Relaxed point defects in Lu3Al5O12 (Ia-3d)

Each is one defect in a periodic cell, named by the atoms that it adds and removes. Nearby atoms may have rearranged, and its site needn't be the most stable one. Unless it was free, the lattice is the bulk crystal's, which may come from another functional.

One interstitial Cl atom (Al20ClLu12O48, charge -1), loosely relaxed in r2SCAN:
81
Lattice="5.9488 5.9488 -5.9488 5.9488 5.9488 5.9488 5.9488 -5.9488 -5.9488" pbc="T T T"
Cl 11.67 1.404 -9.142
Al 10.363 -0.272 -8.87
O 13.187 3.181 -8.517
O 9.218 1.082 -8.278
Al 11.852 3.112 -7.434
O 8.334 3.328 -7.174
O 7.701 -0.335 -6.537
O 11.295 1.826 -6.316
O 12.438 4.239 -6.197
O 6.523 -4.155 -6.134
Al 8.962 -1.441 -5.989
Al 8.969 4.46 -5.985
Lu 14.827 4.46 -6
Lu 8.908 1.502 -5.946
Al 11.873 5.989 -5.904
O 6.569 1.891 -5.579
O 7.719 5.53 -5.386
O 10.144 -0.327 -5.325
O 13.65 6.344 -5.308
O 8.383 -2.534 -4.759
O 14.204 2.587 -4.782
O 9.571 3.351 -4.752
Lu 6.117 -2.547 -4.479
Al 5.86 3.244 -4.496
Lu 11.892 2.986 -4.45
O 6.332 -0.413 -4.171
O 12.29 0.641 -4.22
O 5.63 5.131 -4.148
O 11.486 5.397 -4.138
O 8.623 1.201 -3.634
O 15.038 4.691 -3.602
O 9.127 7.129 -3.575
O 4.723 2.441 -3.353
O 13.142 8.301 -3.383
O 7.222 3.418 -3.287
Al 2.998 -2.945 -2.981
Al 8.958 -2.89 -2.963
Lu 10.467 0.043 -3.002
Lu 4.45 0.086 -2.969
Al 14.813 2.953 -2.987
Lu 7.451 5.593 -2.999
Al 10.352 5.999 -2.953
Lu 13.344 5.952 -2.977
Al 7.493 0.056 -2.917
Al 8.965 2.904 -2.95
O 4.678 -2.141 -2.57
O 10.71 2.3 -2.576
O 13.041 3.541 -2.578
O 8.758 -0.982 -2.252
O 2.595 1.217 -2.347
O 9.342 4.691 -2.338
O 11.51 6.616 -1.772
O 6.306 0.629 -1.749
O 5.528 5.149 -1.642
Lu 11.923 8.833 -1.563
Lu 5.944 2.922 -1.478
Al 11.871 2.938 -1.418
O 9.459 8.496 -1.276
O 8.354 2.588 -1.155
O 3.543 3.32 -1.211
O 7.696 6.281 -0.706
O 4.157 -0.28 -0.597
O 10.178 0.393 -0.411
O 11.29 4.262 -0.389
Al 8.868 7.429 -0.052
Lu 2.904 1.5 0.044
Lu 8.924 4.465 0.027
Al 5.954 5.953 -0.016
Al 11.889 6.087 0.007
O 11.079 9.944 -0.036
Al 11.87 11.727 -0.01
Al 8.948 1.503 0.095
O 5.295 1.803 0.382
O 6.624 4.166 0.377
O 10.095 6.342 0.605
O 9.58 2.676 1.238
Al 5.976 2.987 1.478
O 8.554 4.789 2.325
O 4.769 3.589 2.599
Al 7.443 5.974 2.944
O 6.323 5.394 4.145

One interstitial Cl atom (Al20ClLu12O48, charge +1), loosely relaxed in r2SCAN:
81
Lattice="5.9488 5.9488 -5.9488 5.9488 5.9488 5.9488 5.9488 -5.9488 -5.9488" pbc="T T T"
O 11.545 0.654 -10.141
Al 10.41 0.076 -8.948
O 13.112 2.345 -8.606
O 9.265 1.248 -8.292
Al 11.925 3.007 -7.491
O 8.331 3.624 -7.229
O 7.691 -0.341 -6.635
O 11.203 1.82 -6.447
O 6.569 -4.212 -6.349
O 12.545 4.183 -6.331
Al 11.809 -0.006 -6.107
Al 8.856 -1.508 -6.03
Lu 8.932 1.465 -5.962
Lu 14.847 4.494 -5.999
Al 17.798 5.924 -5.915
Al 8.992 4.484 -5.813
O 6.586 1.793 -5.621
O 10.052 -0.375 -5.485
O 7.715 5.577 -5.324
O 13.657 6.329 -5.343
O 8.284 -2.617 -4.793
O 14.344 2.737 -4.79
O 9.538 3.275 -4.729
Lu 5.977 -2.983 -4.52
Al 5.935 2.959 -4.459
Lu 11.811 3.094 -4.508
O 11.802 0.753 -4.418
O 6.348 -0.604 -4.232
O 11.541 5.335 -4.156
O 8.585 1.182 -3.596
O 15.222 4.868 -3.621
O 9.282 7.141 -3.61
O 4.701 2.344 -3.337
O 7.141 3.562 -3.34
O 13.083 8.343 -3.293
Lu 4.519 -0.016 -3.071
Al 8.899 -2.973 -3.018
Al 7.438 0.002 -3.002
Al 8.911 2.952 -2.951
Al 14.925 3.18 -3.048
Al 10.391 5.939 -2.97
Lu 7.431 5.957 -2.994
Lu 13.36 5.993 -2.985
Lu 10.376 -0.033 -2.917
O 4.802 -2.342 -2.692
O 10.681 2.395 -2.604
O 13.121 3.642 -2.645
O 8.543 -1.208 -2.372
O 9.244 4.756 -2.364
O 2.741 0.774 -2.03
O 5.579 5.307 -1.855
O 6.296 0.619 -1.811
O 11.502 6.567 -1.778
Lu 5.943 2.955 -1.5
Al 11.923 2.966 -1.517
Lu 11.721 8.839 -1.464
O 3.542 3.293 -1.262
O 8.268 2.625 -1.202
O 9.509 8.555 -1.24
O 10.108 0.362 -0.647
O 7.675 6.342 -0.594
O 4.259 -0.408 -0.481
O 11.288 4.17 -0.383
Al 5.971 0.022 -0.009
Lu 3.029 1.48 0.048
Al 8.909 1.485 -0.04
Lu 8.894 4.466 0.002
Al 11.897 5.933 -0.034
Al 8.904 7.458 -0.001
O 6.539 4.215 0.337
O 5.354 1.8 0.351
O 11.194 10.101 0.423
O 10.114 6.318 0.598
O 9.58 2.564 1.146
Al 5.955 3.012 1.485
O 8.652 4.613 2.299
Cl 7.205 6.877 2.519
O 4.705 3.598 2.571
Al 9.014 2.907 2.873
Al 7.794 5.137 3.74
O 6.153 5.111 4.274

One interstitial Cl atom (Al20ClLu12O48, charge +3), loosely relaxed in r2SCAN:
81
Lattice="5.9488 5.9488 -5.9488 5.9488 5.9488 5.9488 5.9488 -5.9488 -5.9488" pbc="T T T"
O 11.261 -0.045 -9.938
Cl 10.894 1.237 -9.006
Al 10.433 -1.431 -8.654
O 13.085 2.371 -8.627
O 9.39 1.242 -8.504
Al 11.949 3.04 -7.411
O 8.364 3.321 -7.168
O 7.755 -0.24 -6.638
O 11.276 1.794 -6.344
O 12.534 4.222 -6.283
O 6.441 -4.165 -6.148
Al 8.907 -1.397 -5.976
Al 8.922 4.495 -5.961
Lu 14.821 4.484 -5.967
Lu 8.938 1.532 -5.849
O 6.611 1.81 -5.59
O 13.655 6.395 -5.35
O 10.14 -0.334 -5.331
O 7.688 5.626 -5.332
O 8.324 -2.559 -4.801
O 14.173 2.564 -4.767
O 9.568 3.388 -4.746
Lu 6.046 -2.667 -4.48
Al 6.07 3.028 -4.491
Lu 11.844 2.988 -4.461
O 6.328 -0.515 -4.196
O 12.242 0.649 -4.19
O 11.549 5.368 -4.173
O 14.964 4.678 -3.66
O 8.58 1.229 -3.613
O 9.263 7.162 -3.613
O 4.813 2.764 -3.261
O 7.249 3.61 -3.333
O 13.128 8.323 -3.301
Al 7.463 0.043 -2.975
Lu 10.405 -0.011 -2.996
Al 14.587 2.911 -3.023
Al 8.989 2.991 -2.978
Al 10.421 5.995 -2.984
Lu 13.336 5.986 -3.031
Lu 4.468 0.038 -2.944
Lu 7.526 5.872 -2.905
O 4.777 -2.254 -2.596
O 10.678 2.309 -2.609
O 12.966 3.552 -2.579
O 8.545 -1.191 -2.378
O 2.618 1.239 -2.327
O 9.333 4.772 -2.341
O 6.309 0.646 -1.789
O 11.523 6.641 -1.785
O 5.712 5.104 -1.646
Lu 11.874 8.914 -1.49
Lu 6.262 2.849 -1.357
Al 11.803 2.947 -1.434
O 3.546 3.544 -1.347
O 8.414 2.635 -1.195
O 9.515 8.599 -1.205
O 4.166 -0.309 -0.617
O 10.135 0.341 -0.59
O 7.74 6.309 -0.645
O 11.293 4.263 -0.376
Al 5.937 0.023 0.016
Lu 2.974 1.515 0.03
Al 8.983 1.512 0.037
Lu 8.98 4.526 0.004
Al 5.983 5.929 0.03
Al 11.907 6.044 -0.04
Al 8.92 7.455 -0.02
O 11.319 10.124 0.324
O 5.297 1.816 0.365
O 6.682 4.148 0.444
O 10.154 6.402 0.663
O 9.553 2.71 1.205
Al 5.954 2.982 1.522
O 8.596 4.854 2.339
O 4.748 3.603 2.626
Al 8.857 3.164 2.927
Al 7.43 6.004 2.94
Al 2.994 2.992 2.964
O 6.33 5.342 4.126
Al 5.959 5.902 5.825

One interstitial Cl atom (Al20ClLu12O48, atomic moments summing to 0.9 μB), loosely relaxed in r2SCAN:
81
Lattice="5.9488 5.9488 -5.9488 5.9488 5.9488 5.9488 5.9488 -5.9488 -5.9488" pbc="T T T"
O 11.432 -0.265 -10.201
Cl 11.911 1.487 -8.95
Al 10.33 -0.194 -8.844
O 13.172 3.236 -8.461
O 9.256 1.139 -8.311
Al 11.814 3.175 -7.363
O 8.326 3.323 -7.171
O 7.716 -0.362 -6.581
O 11.278 1.845 -6.287
O 6.507 -4.16 -6.154
O 12.471 4.256 -6.155
Al 8.951 -1.468 -5.985
Lu 8.923 1.489 -5.956
Al 8.954 4.452 -5.982
Lu 14.861 4.468 -5.946
Al 11.885 5.996 -5.89
O 6.601 1.787 -5.627
O 10.141 -0.341 -5.355
O 7.714 5.535 -5.379
O 13.683 6.351 -5.298
O 14.216 2.582 -4.769
O 8.348 -2.552 -4.746
O 9.548 3.344 -4.747
Lu 6.046 -2.568 -4.501
Al 5.899 2.949 -4.504
Lu 11.893 2.976 -4.427
O 6.318 -0.444 -4.185
O 12.275 0.624 -4.215
O 11.495 5.399 -4.129
O 8.596 1.199 -3.634
O 15.072 4.675 -3.555
O 9.123 7.144 -3.54
O 13.131 8.309 -3.357
O 4.715 2.369 -3.337
O 7.153 3.432 -3.345
Lu 7.469 5.559 -3.074
Al 2.996 -2.964 -2.988
Al 8.974 -2.884 -2.961
Lu 10.445 0.043 -2.995
Lu 4.435 0.065 -2.954
Al 8.955 2.902 -2.965
Al 14.807 2.935 -2.969
Al 10.351 5.997 -2.951
Lu 13.347 5.957 -2.976
Al 7.475 0.038 -2.93
O 4.674 -2.161 -2.574
O 10.7 2.305 -2.588
O 13.047 3.532 -2.579
O 9.327 4.682 -2.359
O 8.723 -1.029 -2.286
O 2.575 1.189 -2.333
O 11.506 6.627 -1.784
O 6.306 0.614 -1.746
O 5.541 5.144 -1.704
Lu 5.921 2.915 -1.466
Lu 11.91 8.89 -1.53
Al 11.868 2.935 -1.436
O 8.329 2.6 -1.18
O 3.556 3.287 -1.195
O 9.503 8.558 -1.236
O 7.7 6.288 -0.709
O 4.163 -0.304 -0.589
O 10.154 0.374 -0.581
O 11.278 4.251 -0.411
Al 8.875 7.433 -0.053
Al 11.878 11.816 -0.057
Al 8.969 1.498 0.044
Lu 8.906 4.468 0.014
Al 5.956 5.947 -0.028
Al 11.884 6.031 -0.038
Lu 2.915 1.49 0.055
O 11.203 9.96 0.192
O 5.3 1.795 0.394
O 6.61 4.164 0.362
O 10.099 6.334 0.59
O 9.623 2.645 1.216
Al 5.98 2.987 1.483
O 8.554 4.767 2.309
O 4.773 3.591 2.601
Al 7.434 5.946 2.937
O 6.315 5.344 4.144

One interstitial Cl atom (Al20ClLu12O48, charge +2, atomic moments summing to 0.9 μB), loosely relaxed in r2SCAN:
81
Lattice="5.9488 5.9488 -5.9488 5.9488 5.9488 5.9488 5.9488 -5.9488 -5.9488" pbc="T T T"
O 11.549 0.652 -10.147
Al 8.984 -2.739 -8.979
Al 10.411 0.072 -8.959
O 13.108 2.341 -8.594
O 9.274 1.237 -8.285
Al 11.926 2.999 -7.478
O 8.328 3.592 -7.197
O 7.697 -0.344 -6.631
O 6.573 -4.201 -6.352
O 11.213 1.806 -6.406
O 12.539 4.184 -6.325
Al 11.816 -0.034 -6.115
Al 8.864 -1.503 -6.012
Lu 8.916 1.458 -5.955
Lu 14.845 4.501 -6
Al 17.801 5.953 -5.927
Al 8.994 4.487 -5.793
O 6.579 1.791 -5.618
O 10.068 -0.374 -5.442
O 7.711 5.583 -5.344
O 13.652 6.332 -5.35
O 8.285 -2.612 -4.78
O 14.311 2.688 -4.765
O 9.538 3.275 -4.718
Lu 5.982 -2.982 -4.514
Al 5.933 2.97 -4.468
Lu 11.785 3.146 -4.493
O 11.859 0.761 -4.411
O 6.343 -0.609 -4.226
O 11.528 5.351 -4.162
O 15.221 4.869 -3.653
O 8.577 1.184 -3.601
O 9.272 7.142 -3.605
O 4.688 2.359 -3.345
O 7.139 3.567 -3.346
O 13.089 8.346 -3.294
Lu 4.528 -0.015 -3.086
Al 8.893 -2.975 -3.012
Al 7.436 0.002 -2.999
Al 10.383 5.946 -2.964
Lu 7.428 5.951 -2.992
Lu 13.358 6.007 -2.988
Lu 10.352 -0.04 -2.944
Al 8.906 2.95 -2.946
O 4.796 -2.351 -2.677
O 13.118 3.647 -2.65
O 10.69 2.38 -2.609
O 8.539 -1.208 -2.363
O 9.248 4.75 -2.366
O 2.691 0.763 -2.042
O 5.566 5.299 -1.857
O 6.288 0.622 -1.816
O 11.503 6.574 -1.778
Lu 5.947 2.954 -1.499
Al 11.917 2.976 -1.513
Lu 11.726 8.826 -1.477
O 3.534 3.294 -1.254
O 8.265 2.621 -1.206
O 9.505 8.563 -1.223
O 10.103 0.349 -0.66
O 7.676 6.328 -0.604
O 4.24 -0.398 -0.505
O 11.283 4.175 -0.382
Al 5.964 0.034 -0.018
Al 8.91 1.481 -0.047
Lu 8.901 4.455 -0.01
Al 11.898 5.933 -0.033
Al 8.907 7.436 -0.017
Lu 3.02 1.491 0.07
O 6.539 4.212 0.339
O 5.345 1.8 0.351
O 11.222 10.111 0.373
O 10.114 6.312 0.603
O 9.586 2.558 1.141
Al 5.951 3.009 1.484
O 8.649 4.609 2.309
Cl 7.254 6.901 2.481
O 4.708 3.595 2.586
Al 9.025 2.885 2.865
Al 7.851 5.08 3.784
O 6.189 5.187 4.211

F in place of one O atom (Al20FLu12O47, charge -1), loosely relaxed in r2SCAN:
80
Lattice="5.9488 5.9488 -5.9488 5.9488 5.9488 5.9488 5.9488 -5.9488 -5.9488" pbc="T T T"
O 11.534 0.604 -10.136
Al 10.415 -0.017 -8.927
O 13.096 2.345 -8.555
O 9.293 1.187 -8.304
Al 11.905 2.932 -7.397
O 8.304 3.292 -7.164
O 7.733 -0.333 -6.555
O 6.565 -4.175 -6.294
O 12.512 4.181 -6.31
O 11.319 1.768 -6.182
Al 8.908 -1.497 -5.957
Al 8.892 4.462 -5.997
Lu 14.878 4.456 -5.953
Lu 8.942 1.48 -5.929
O 6.563 1.776 -5.597
O 7.712 5.586 -5.355
O 13.679 6.299 -5.352
O 10.117 -0.384 -5.32
O 8.29 -2.63 -4.762
O 9.494 3.363 -4.773
O 14.208 2.617 -4.745
Lu 5.945 -2.981 -4.469
Al 5.927 2.972 -4.482
Lu 11.813 3.123 -4.408
O 6.316 -0.626 -4.176
O 11.52 5.363 -4.182
O 8.581 1.199 -3.612
O 15.24 4.745 -3.62
O 9.266 7.155 -3.615
O 4.734 2.356 -3.362
O 7.113 3.605 -3.351
O 13.099 8.289 -3.352
Lu 10.469 -0.054 -3.022
Lu 4.452 -0.031 -2.974
Al 7.453 -0.001 -2.989
F 12.333 1.478 -2.953
Al 8.853 3.02 -2.981
Lu 7.415 5.976 -2.963
Al 10.383 5.964 -2.967
Lu 13.392 5.955 -2.963
Al 8.919 8.908 -2.984
Al 14.884 8.903 -2.99
O 4.763 -2.413 -2.594
O 10.534 2.627 -2.573
O 13.11 3.725 -2.586
O 8.587 -1.204 -2.377
O 2.697 1.138 -2.378
O 9.205 4.815 -2.352
O 6.312 0.61 -1.792
O 5.584 5.337 -1.76
O 11.536 6.557 -1.78
Al 11.901 2.944 -1.528
Lu 5.932 2.951 -1.514
Lu 11.912 8.924 -1.504
O 8.252 2.605 -1.214
O 3.576 3.326 -1.213
O 9.524 8.558 -1.191
O 10.135 0.357 -0.671
O 4.18 -0.384 -0.627
O 7.729 6.297 -0.649
O 11.301 4.164 -0.351
Al 5.948 0.008 -0.022
Lu 2.958 1.466 -0.041
Al 8.924 1.479 -0.046
Lu 8.935 4.447 -0.013
Al 11.894 5.94 -0.002
Al 8.898 7.427 0.015
Al 6.015 5.873 0.104
O 5.306 1.757 0.339
O 6.596 4.068 0.27
O 11.26 10.118 0.34
O 10.118 6.304 0.612
O 9.555 2.583 1.171
Al 5.952 2.958 1.464
O 8.623 4.701 2.346
O 4.74 3.553 2.601
Al 7.367 5.932 2.787
Al 8.904 8.904 2.964
O 6.333 5.233 4.156
Al 5.958 5.937 5.911

F in place of one O atom (Al20FLu12O47, charge -3), loosely relaxed in r2SCAN:
80
Lattice="5.9488 5.9488 -5.9488 5.9488 5.9488 5.9488 5.9488 -5.9488 -5.9488" pbc="T T T"
O 11.535 0.608 -10.132
Al 10.418 -0.024 -8.929
Al 8.935 2.94 -8.926
O 13.116 2.37 -8.598
O 9.289 1.175 -8.359
Al 11.928 2.985 -7.459
O 8.344 3.287 -7.158
O 7.74 -0.333 -6.555
O 11.324 1.746 -6.42
O 6.577 -4.167 -6.263
O 12.512 4.176 -6.323
Al 8.891 -1.518 -5.992
Al 5.969 0.008 -5.959
Al 8.886 4.46 -5.989
Lu 14.87 4.461 -5.98
Al 11.887 5.928 -5.946
Lu 9.097 1.463 -5.809
O 6.528 1.781 -5.602
O 10.143 -0.508 -5.364
O 13.673 6.304 -5.353
O 7.711 5.595 -5.342
O 8.292 -2.633 -4.779
O 14.239 2.59 -4.746
O 9.485 3.43 -4.73
Lu 5.951 -2.971 -4.487
Al 5.934 2.973 -4.482
Lu 11.751 2.887 -4.435
O 6.314 -0.619 -4.179
O 11.504 5.368 -4.183
O 8.473 1.243 -3.588
O 15.247 4.73 -3.621
O 9.264 7.153 -3.617
O 4.748 2.351 -3.358
O 13.103 8.297 -3.36
O 7.105 3.627 -3.347
Lu 10.477 0.114 -3.105
Lu 4.453 -0.036 -2.98
Al 7.438 -0.005 -2.971
Al 8.846 3.023 -2.975
Lu 13.382 5.922 -2.966
Lu 7.401 5.985 -2.956
Al 10.381 5.951 -2.978
F 12.348 1.469 -2.771
O 4.77 -2.376 -2.64
O 13.124 3.705 -2.576
O 10.489 2.625 -2.465
O 8.557 -1.207 -2.379
O 2.716 1.132 -2.389
O 9.19 4.829 -2.329
O 6.29 0.593 -1.775
O 5.587 5.3 -1.777
O 11.527 6.55 -1.786
Al 11.91 2.941 -1.526
Lu 5.928 2.968 -1.505
Lu 11.922 8.954 -1.506
O 8.209 2.612 -1.198
O 3.569 3.297 -1.23
O 9.522 8.55 -1.203
O 4.167 -0.379 -0.628
O 10.135 0.375 -0.621
O 7.722 6.302 -0.641
O 11.325 4.176 -0.348
Lu 2.967 1.464 -0.033
Al 8.917 1.491 -0.042
Lu 8.922 4.447 -0.015
Al 8.909 7.423 0.005
Al 5.973 5.929 0.12
O 5.316 1.766 0.34
O 6.602 4.105 0.287
O 11.253 10.124 0.356
O 10.119 6.293 0.602
O 9.553 2.602 1.163
Al 5.954 2.976 1.465
O 8.623 4.697 2.339
O 4.744 3.525 2.596
Al 7.373 5.925 2.826
Al 2.991 2.989 2.948
Al 8.903 8.9 2.952
O 6.386 5.228 4.196
Al 5.95 5.936 5.913

F in place of one O atom (Al20FLu12O47, charge -2, atomic moments summing to 0.6 μB), loosely relaxed in r2SCAN:
80
Lattice="5.9488 5.9488 -5.9488 5.9488 5.9488 5.9488 5.9488 -5.9488 -5.9488" pbc="T T T"
O 11.534 0.608 -10.134
Al 10.417 -0.022 -8.93
Al 8.935 2.943 -8.933
O 13.11 2.362 -8.579
O 9.29 1.178 -8.335
Al 11.919 2.964 -7.433
O 8.326 3.283 -7.16
O 7.74 -0.327 -6.555
O 6.575 -4.168 -6.272
O 11.317 1.752 -6.328
O 12.512 4.17 -6.308
Al 8.9 -1.508 -5.979
Al 5.96 0.004 -5.956
Al 8.886 4.459 -5.994
Lu 14.872 4.459 -5.969
Al 11.889 5.933 -5.952
Lu 9.025 1.474 -5.865
O 6.544 1.781 -5.604
O 7.711 5.591 -5.351
O 13.675 6.3 -5.351
O 10.131 -0.448 -5.35
O 8.294 -2.628 -4.771
O 14.223 2.599 -4.744
O 9.485 3.397 -4.749
Lu 5.951 -2.974 -4.479
Al 5.929 2.973 -4.484
Lu 11.768 2.969 -4.421
O 6.318 -0.621 -4.178
O 11.51 5.348 -4.182
O 8.513 1.228 -3.599
O 15.244 4.735 -3.622
O 9.268 7.155 -3.618
O 4.743 2.351 -3.361
O 7.106 3.618 -3.351
O 13.101 8.293 -3.355
Lu 10.472 0.07 -3.072
Lu 4.456 -0.035 -2.978
Al 7.444 -0.004 -2.975
Al 8.844 3.025 -2.975
Lu 13.385 5.933 -2.968
Lu 7.407 5.982 -2.961
Al 10.384 5.954 -2.976
F 12.346 1.471 -2.818
O 4.767 -2.39 -2.621
O 13.119 3.712 -2.584
O 10.506 2.633 -2.503
O 8.576 -1.199 -2.376
O 2.712 1.134 -2.383
O 9.194 4.824 -2.34
O 6.298 0.597 -1.778
O 5.586 5.313 -1.772
O 11.533 6.552 -1.786
Al 11.91 2.947 -1.521
Lu 5.93 2.958 -1.51
Lu 11.917 8.943 -1.508
O 8.225 2.608 -1.204
O 3.574 3.311 -1.222
O 9.524 8.555 -1.197
O 4.171 -0.384 -0.627
O 10.135 0.368 -0.643
O 7.725 6.3 -0.646
O 11.317 4.175 -0.346
Lu 2.966 1.467 -0.036
Al 8.919 1.485 -0.042
Lu 8.929 4.448 -0.017
Al 8.904 7.424 0.009
Al 5.993 5.901 0.098
O 5.312 1.758 0.341
O 6.598 4.09 0.286
O 11.256 10.122 0.345
O 10.118 6.297 0.607
O 9.554 2.596 1.165
Al 5.951 2.964 1.467
O 8.621 4.698 2.342
O 4.745 3.545 2.597
Al 7.376 5.931 2.812
Al 2.987 2.981 2.955
Al 8.905 8.901 2.958
O 6.359 5.228 4.171
Al 5.952 5.937 5.909

F in place of one O atom (Al40FLu24O95, charge +1), relaxed in r2SCAN:
160
Lattice="0 0 -11.8976 0 11.8976 0 11.8976 0 0" pbc="T T T"
Al 5.948 0.001 -11.891
Al 11.891 0.002 -11.888
Lu 2.989 1.493 -11.883
Al 8.92 1.488 -11.89
Al 2.974 4.461 -11.894
Lu 8.926 4.459 -11.893
Al 0.002 5.941 -11.896
Al 5.952 5.946 -11.896
Lu 2.98 7.434 -11.89
Al 8.923 7.432 -11.896
Al 2.985 10.407 -11.891
Lu 8.912 10.403 -11.88
O 5.329 1.777 -11.538
O 6.576 4.168 -11.539
O 0.622 7.719 -11.54
O 11.283 10.122 -11.545
O 7.722 0.359 -11.274
O 4.176 5.589 -11.277
O 10.125 6.302 -11.28
O 1.777 11.54 -11.288
O 9.547 2.613 -10.692
O 2.353 3.33 -10.694
O 8.304 8.561 -10.695
O 3.6 9.279 -10.695
Lu 0.001 2.978 -10.409
Al 5.954 2.973 -10.405
Al 0.004 8.922 -10.413
Lu 5.95 8.918 -10.407
O 11.541 0.627 -10.136
O 0.355 5.32 -10.121
O 6.31 6.566 -10.121
O 5.593 11.278 -10.118
O 9.275 10.699 -9.558
O 3.336 1.195 -9.544
O 8.574 4.75 -9.536
O 2.62 7.146 -9.543
O 7.154 2.351 -9.274
O 4.752 3.589 -9.274
O 10.701 8.307 -9.281
O 1.206 9.543 -9.286
Al 10.4 0.005 -8.958
Lu 1.5 11.892 -8.959
Al 4.468 -0.001 -8.916
Lu 7.436 0.001 -8.919
Al 2.977 2.973 -8.919
Al 8.928 2.974 -8.917
Al 1.49 5.945 -8.926
Lu 4.465 5.948 -8.923
Lu 10.411 5.948 -8.925
Al 7.439 5.95 -8.92
Al 2.979 8.919 -8.921
Al 8.924 8.924 -8.919
O 1.202 2.337 -8.561
O 4.752 8.305 -8.56
O 7.153 9.548 -8.561
O 10.705 3.577 -8.548
O 9.296 1.197 -8.289
O 2.617 4.746 -8.299
O 8.57 7.152 -8.298
O 3.331 10.702 -8.297
O 11.536 11.268 -7.776
O 5.599 0.618 -7.717
O 6.31 5.329 -7.72
O 0.36 6.582 -7.733
Al 0.014 2.959 -7.425
Lu 5.951 2.977 -7.432
Lu 0.005 8.903 -7.448
Al 5.954 8.925 -7.433
O 3.588 2.612 -7.139
O 8.306 3.329 -7.141
O 2.35 8.569 -7.143
O 9.557 9.295 -7.144
O 10.124 5.601 -6.568
O 4.174 6.305 -6.567
O 1.759 0.346 -6.544
O 7.745 11.548 -6.548
O 0.616 4.195 -6.324
O 6.573 7.728 -6.301
O 5.333 10.126 -6.303
O 11.341 1.763 -6.235
Al 11.877 11.856 -6.084
Lu 2.983 4.464 -5.951
Al 8.919 4.473 -5.954
Al 0.004 5.974 -5.966
Lu 8.917 7.444 -5.951
Lu 2.993 10.407 -5.959
Al 5.954 0.003 -5.946
Al 2.964 1.486 -5.941
Lu 8.916 1.497 -5.943
Al 5.95 5.951 -5.947
Al 2.977 7.435 -5.949
Al 8.949 10.42 -5.935
O 6.574 1.776 -5.585
O 5.326 4.174 -5.588
O 11.283 7.734 -5.592
O 0.601 10.149 -5.587
O 4.17 0.359 -5.325
O 7.724 5.596 -5.325
O 1.775 6.308 -5.328
O 10.174 11.558 -5.311
O 9.549 3.344 -4.751
O 3.596 8.567 -4.75
O 2.311 2.602 -4.74
O 8.317 9.293 -4.742
Al 5.947 2.976 -4.459
Lu 11.874 3.126 -4.464
Lu 5.951 8.92 -4.46
Al 11.894 8.932 -4.461
O 11.54 5.346 -4.18
O 5.592 6.569 -4.17
O 6.303 11.279 -4.171
F 0.458 0.562 -4.121
O 8.567 1.191 -3.597
O 3.326 4.75 -3.598
O 9.281 7.15 -3.593
O 2.624 10.69 -3.592
O 4.74 2.355 -3.334
O 7.151 3.588 -3.329
O 1.197 8.311 -3.332
O 10.696 9.554 -3.326
Lu 4.484 0.007 -2.979
Al 7.423 0.006 -2.974
Al 2.969 2.984 -2.975
Al 8.926 2.968 -2.977
Al 4.463 5.946 -2.974
Lu 7.436 5.944 -2.976
Lu 1.495 5.964 -2.967
Al 10.408 5.957 -2.969
Al 2.985 8.912 -2.972
Al 8.918 8.913 -2.97
Al 1.558 11.831 -2.854
Lu 10.347 11.859 -2.923
O 10.739 2.3 -2.663
O 1.188 3.611 -2.62
O 7.15 8.306 -2.617
O 4.752 9.545 -2.616
O 9.297 4.737 -2.362
O 3.332 7.146 -2.352
O 2.613 1.203 -2.347
O 8.557 10.705 -2.349
O 6.305 0.627 -1.773
O 5.592 5.322 -1.775
O 11.543 6.572 -1.776
O 0.325 11.282 -1.784
Al -0.001 2.959 -1.493
Lu 5.945 2.979 -1.484
Al 5.95 8.922 -1.484
Lu 11.89 8.896 -1.48
O 8.324 2.613 -1.206
O 3.587 3.329 -1.2
O 9.543 8.567 -1.198
O 2.35 9.292 -1.202
O 10.115 0.353 -0.623
O 1.776 5.591 -0.619
O 7.729 6.301 -0.626
O 4.173 11.542 -0.624
O 0.622 1.767 -0.363
O 11.276 4.163 -0.367
O 5.33 7.722 -0.357
O 6.571 10.124 -0.355
